Relaxed point defects in Ba2ZnO3 (C2/c)

Each is one defect in a periodic cell, named by the atoms that it adds and removes. Nearby atoms may have rearranged, and its site needn't be the most stable one. Unless it was free, the lattice is the bulk crystal's, which may come from another functional.

One interstitial Zn atom (Ba24O36Zn13, charge +2), loosely relaxed in r2SCAN:
73
Lattice="-8.7734 -5.6882 -0.0256 -8.7734 5.6882 -0.0256 0.7622 0 -12.5602" pbc="T T T"
O -9.599 -1.132 -12.143
O -3.898 -0.876 -12.071
O -6.721 4.594 -12.146
Ba -12.49 -1.193 -11.668
Ba -9.526 4.572 -11.707
Ba -6.837 -1.383 -11.627
Zn -4.981 0.829 -11.646
O -3.408 1.817 -10.962
O -6.29 -3.759 -10.861
O -9.418 1.965 -10.89
Ba -12.408 2.299 -10.677
Ba -9.552 -3.366 -10.637
Zn -15.344 0.04 -10.54
Zn -9.573 0.023 -10.52
Ba -6.973 2.58 -10.447
Zn -3.432 -0.109 -10.244
O -5.379 0.204 -9.709
O -11.218 -0.08 -9.485
O -8.252 5.625 -9.492
O -14.121 -1.073 -9.431
O -8.269 -1.033 -9.411
O -2.306 -1.228 -9.314
Zn -12.827 0.011 -8.366
Zn -6.936 0.033 -8.388
Zn -1.038 -0.015 -8.293
Ba -6.899 -3.375 -8.196
Ba -4.068 2.375 -8.19
Ba -9.935 2.292 -8.128
O -10.202 -3.792 -8.038
O -13.047 1.937 -8
O -7.25 1.924 -7.918
Ba -9.873 -1.185 -7.238
Ba -6.934 4.511 -7.162
Ba -3.992 -1.188 -7.14
O -12.627 -1.117 -6.755
O -6.671 -1.115 -6.812
O -9.684 4.561 -6.703
O -4.19 1.145 -5.867
O -7.046 -4.548 -5.833
O -9.973 1.136 -5.808
Ba -9.769 -4.474 -5.398
Ba -12.743 1.184 -5.351
Ba -6.929 1.191 -5.34
O -9.462 -1.891 -4.638
O -3.762 -1.911 -4.595
O -6.594 3.755 -4.604
Ba -12.761 -2.308 -4.438
Ba -6.858 -2.306 -4.416
Zn -3.969 0.017 -4.265
Ba -9.873 3.381 -4.341
Zn -15.635 -0.011 -4.245
Zn -9.794 0.011 -4.217
O -2.565 1.052 -3.283
O -14.376 1.104 -3.182
O -11.448 -0.02 -3.145
O -5.55 0.124 -3.069
O -8.524 1.066 -3.056
O -8.478 5.594 -3.121
Zn -13.113 0.004 -2.103
Zn -1.343 -0.018 -2.087
Ba -10.083 -2.248 -2.007
Zn -7.215 -0.004 -2.037
Ba -4.424 -2.271 -1.905
Ba -7.22 3.335 -1.933
O -13.393 -1.92 -1.735
O -7.485 -1.911 -1.703
O -10.583 3.8 -1.684
Ba -4.013 1.307 -1.232
Ba -7.249 -4.534 -0.982
Ba -10.278 1.211 -0.955
O -10.086 -4.514 -0.516
O -13.044 1.13 -0.467
O -7.142 1.122 -0.288

One interstitial Zn atom (Ba24O36Zn13), relaxed in r2SCAN:
73
Lattice="-8.7734 -5.6882 -0.0256 -8.7734 5.6882 -0.0256 0.7622 0 -12.5602" pbc="T T T"
O -3.751 -1.162 -12.193
O -9.6 -1.095 -12.154
O -6.643 4.559 -12.188
Ba -12.58 -1.216 -11.916
Ba -6.634 -1.181 -11.654
Ba -9.491 4.456 -11.673
O -3.461 1.843 -11.008
O -9.018 1.981 -11.002
O -6.424 -3.748 -10.925
Ba -9.51 -3.493 -10.715
Ba -6.452 2.325 -10.689
Ba -12.586 2.384 -10.684
Zn -15.357 0.012 -10.58
Zn -3.642 -0.042 -10.564
Zn -9.406 0.131 -10.612
Zn -11.108 -1.317 -9.47
O -13.987 -0.966 -9.529
O -5.278 -0.153 -9.465
O -11.123 0.612 -9.475
O -2.351 -1.08 -9.446
O -8.262 -0.965 -9.414
O -8.197 5.536 -9.449
Zn -6.891 0.009 -8.361
Zn -1.059 -0.046 -8.322
Zn -12.826 0.12 -8.336
Ba -9.662 2.383 -8.256
Ba -7.022 -3.363 -8.226
Ba -3.964 2.198 -8.2
O -7.055 1.938 -7.991
O -10.014 -3.847 -7.909
O -13.229 1.971 -7.941
Ba -6.835 4.503 -7.265
Ba -3.982 -1.232 -7.243
Ba -9.661 -1.217 -7.021
O -12.643 -1.098 -6.787
O -6.831 -1.131 -6.728
O -9.732 4.522 -6.719
O -7.104 -4.581 -5.869
O -9.953 1.113 -5.862
O -4.146 1.093 -5.837
Ba -9.841 -4.558 -5.354
Ba -12.78 1.187 -5.381
Ba -6.901 1.183 -5.352
O -3.725 -1.956 -4.614
O -6.621 3.744 -4.646
O -9.552 -1.94 -4.539
Ba -6.908 -2.356 -4.367
Ba -12.768 -2.344 -4.443
Ba -9.877 3.342 -4.408
Zn -15.706 -0.037 -4.298
Zn -9.834 0.004 -4.21
Zn -4.003 -0.041 -4.24
O -5.672 -0.06 -3.185
O -11.506 0.008 -3.194
O -2.733 1.049 -3.165
O -14.446 1.086 -3.229
O -8.569 1.087 -3.156
O -8.57 5.622 -3.171
Zn -13.178 0.002 -2.179
Zn -7.31 -0.036 -2.086
Zn -1.466 -0.043 -2.089
Ba -7.328 3.334 -1.991
Ba -10.244 -2.342 -1.939
Ba -4.363 -2.348 -1.945
O -13.459 -1.941 -1.841
O -7.615 -1.945 -1.711
O -10.517 3.731 -1.74
Ba -7.338 -4.506 -1.005
Ba -4.398 1.131 -1.003
Ba -10.236 1.19 -1
O -10.093 -4.594 -0.519
O -13.062 1.109 -0.523
O -7.136 1.109 -0.49

One interstitial Zn atom (Ba24O36Zn13, charge +1, atomic moments summing to 0.6 μB), loosely relaxed in r2SCAN:
73
Lattice="-8.7734 -5.6882 -0.0256 -8.7734 5.6882 -0.0256 0.7622 0 -12.5602" pbc="T T T"
O -6.781 4.673 -12.167
O -3.743 -1.211 -12.136
O -9.563 -1.121 -12.149
Ba -9.679 4.63 -11.769
Ba -12.45 -1.231 -11.641
Ba -6.636 -1.206 -11.642
Zn -5.08 1.597 -11.344
O -3.118 1.674 -11.012
O -6.365 -3.69 -10.858
O -9.586 1.929 -10.922
Ba -9.394 -3.343 -10.68
Ba -12.407 2.226 -10.699
Zn -15.345 0.105 -10.577
Zn -3.582 -0.217 -10.463
Zn -9.552 -0.002 -10.508
Ba -7.322 2.866 -10.232
O -5.349 0.314 -9.677
O -8.24 5.482 -9.51
O -8.196 -1.004 -9.434
O -14.117 -0.95 -9.418
O -11.163 -0.213 -9.41
O -2.388 -1.175 -9.329
Zn -1.054 -0.025 -8.353
Zn -6.912 0.081 -8.393
Zn -12.791 0.02 -8.33
Ba -3.95 2.387 -8.265
Ba -6.882 -3.373 -8.185
Ba -10.041 2.307 -8.081
O -10.071 -3.781 -8.045
O -12.999 1.946 -7.968
O -7.305 1.923 -7.833
Ba -9.813 -1.195 -7.236
Ba -4.007 -1.155 -7.183
Ba -6.902 4.517 -7.127
O -6.691 -1.115 -6.818
O -12.639 -1.136 -6.733
O -9.675 4.564 -6.728
O -4.155 1.148 -5.899
O -7.027 -4.561 -5.831
O -9.985 1.115 -5.791
Ba -9.792 -4.492 -5.409
Ba -12.739 1.174 -5.331
Ba -6.923 1.179 -5.318
O -9.48 -1.904 -4.622
O -3.706 -1.931 -4.643
O -6.615 3.734 -4.568
Ba -12.759 -2.345 -4.422
Ba -6.889 -2.317 -4.399
Ba -9.829 3.375 -4.351
Zn -3.96 -0.011 -4.29
Zn -15.644 -0.031 -4.236
Zn -9.801 -0.003 -4.193
O -2.633 1.067 -3.273
O -17.29 -0.035 -3.197
O -5.582 -0.016 -3.162
O -14.38 1.056 -3.172
O -11.465 -0.016 -3.133
O -8.53 1.067 -3.046
Zn -13.138 -0.076 -2.089
Zn -7.209 -0.022 -2.055
Zn -1.379 0 -2.13
Ba -4.398 -2.369 -1.95
Ba -10.152 -2.278 -1.975
Ba -7.217 3.34 -1.837
O -13.366 -1.999 -1.722
O -7.519 -1.919 -1.707
O -10.556 3.793 -1.733
Ba -4.151 1.132 -1.157
Ba -7.282 -4.494 -0.989
Ba -10.301 1.19 -0.954
O -10.084 -4.521 -0.558
O -13.071 1.056 -0.473
O -6.918 1.08 -0.359
